Relaxed crystal structures

Nb2O3 (P4/m), relaxed in r2SCAN:
{"group": "P4/m", "cell": {"a": 6.733, "c": 4.008}, "sites": [["Nb", "1a", 0, 0, 0], ["Nb", "4k", 0.0879, 0.2902, 0.5], ["Nb", "1d", 0.5, 0.5, 0.5], ["O", "4j", 0.0903, 0.2959, 0], ["O", "4k", 0.3966, 0.2094, 0.5], ["O", "1c", 0.5, 0.5, 0]]}

Nb2O3 (P4), relaxed in r2SCAN:
{"group": "P4", "cell": {"a": 6.725, "c": 4.039}, "sites": [["Nb", "1a", 0, 0, 0], ["Nb", "4d", 0.0872, 0.2894, 0.5007], ["Nb", "1b", 0.5, 0.5, 0.4336], ["O", "4d", 0.0899, 0.2964, -0.0005], ["O", "4d", 0.3963, 0.2115, 0.493], ["O", "1b", 0.5, 0.5, -0.0073]]}

Nb5O7 (P4/mmm), relaxed in r2SCAN:
{"group": "P4/mmm", "cell": {"a": 6.009, "c": 4.053}, "sites": [["Nb", "1a", 0, 0, 0], ["Nb", "4k", 0.2417, 0.2417, 0.5], ["O", "4j", 0.2445, 0.2445, 0], ["O", "2e", 0, 0.5, 0.5], ["O", "1d", 0.5, 0.5, 0.5]]}

Nb5O6 (P4/mmm), relaxed in r2SCAN:
{"group": "P4/mmm", "cell": {"a": 5.972, "c": 4.053}, "sites": [["Nb", "1a", 0, 0, 0], ["Nb", "4k", 0.2433, 0.2433, 0.5], ["O", "4j", 0.2468, 0.2468, 0], ["O", "2e", 0, 0.5, 0.5]]}

NbO (P4/m), relaxed in r2SCAN:
{"group": "P4/m", "cell": {"a": 5.87, "c": 3.987}, "sites": [["Nb", "1a", 0, 0, 0], ["Nb", "4k", 0.3194, 0.1873, 0.5], ["O", "4j", 0.3142, 0.1766, 0], ["O", "1d", 0.5, 0.5, 0.5]]}

Nb9O14 (P4mm), relaxed in r2SCAN:
{"group": "P4mm", "cell": {"a": 8.494, "c": 3.987}, "sites": [["Nb", "1a", 0, 0, 0], ["Nb", "4e", 0.2443, 0, 0.505], ["Nb", "4f", 0.2521, 0.5, 0.4424], ["O", "4e", 0.2456, 0, 0.0039], ["O", "4f", 0.2563, 0.5, -0.0099], ["O", "4d", 0.25, 0.25, 0.4912], ["O", "2c", 0.5, 0, 0.5042]]}

Nb11O13 (P4/mmm), relaxed in r2SCAN:
{"group": "P4/mmm", "cell": {"a": 8.463, "c": 4.142}, "sites": [["Nb", "2f", 0, 0.5, 0], ["Nb", "1c", 0.5, 0.5, 0], ["Nb", "4m", 0.2583, 0, 0.5], ["Nb", "4o", 0.2484, 0.5, 0.5], ["O", "4l", 0.2567, 0, 0], ["O", "4n", 0.2512, 0.5, 0], ["O", "4k", 0.2507, 0.2507, 0.5], ["O", "1b", 0, 0, 0.5]]}

Nb3O7 (I4/mmm), relaxed in r2SCAN:
{"group": "I4/mmm", "cell": {"a": 14.759, "c": 3.852}, "sites": [["Nb", "2a", 0, 0, 0], ["Nb", "8h", 0.184, 0.184, 0], ["Nb", "8i", 0.3663, 0, 0], ["O", "2b", 0, 0, 0.5], ["O", "8h", 0.0974, 0.0974, 0], ["O", "8h", 0.2923, 0.2923, 0], ["O", "8j", 0.0917, 0.5, 0], ["O", "16l", 0.288, 0.094, 0]]}

Nb5O7 (Cmmm), relaxed in r2SCAN:
{"group": "Cmmm", "cell": {"a": 5.976, "b": 12.125, "c": 4.053}, "sites": [["Nb", "2a", 0, 0, 0], ["Nb", "8q", 0.2377, 0.1207, 0.5], ["O", "8p", 0.2461, 0.1211, 0], ["O", "2c", 0.5, 0, 0.5], ["O", "4j", 0, 0.2482, 0.5]]}

Nb5O7 (Pmm2), relaxed in r2SCAN:
{"group": "Pmm2", "cell": {"a": 4.231, "b": 8.489, "c": 4.082}, "sites": [["Nb", "1c", 0.5, 0, 0], ["Nb", "1a", 0, 0, 0.4986], ["Nb", "2g", 0, 0.2412, -0.0009], ["Nb", "1d", 0.5, 0.5, 0.0653], ["O", "1c", 0.5, 0, 0.5002], ["O", "2h", 0.5, 0.2505, 0.0035], ["O", "2g", 0, 0.2433, 0.5001], ["O", "1b", 0, 0.5, 0.0164], ["O", "1d", 0.5, 0.5, 0.5044]]}
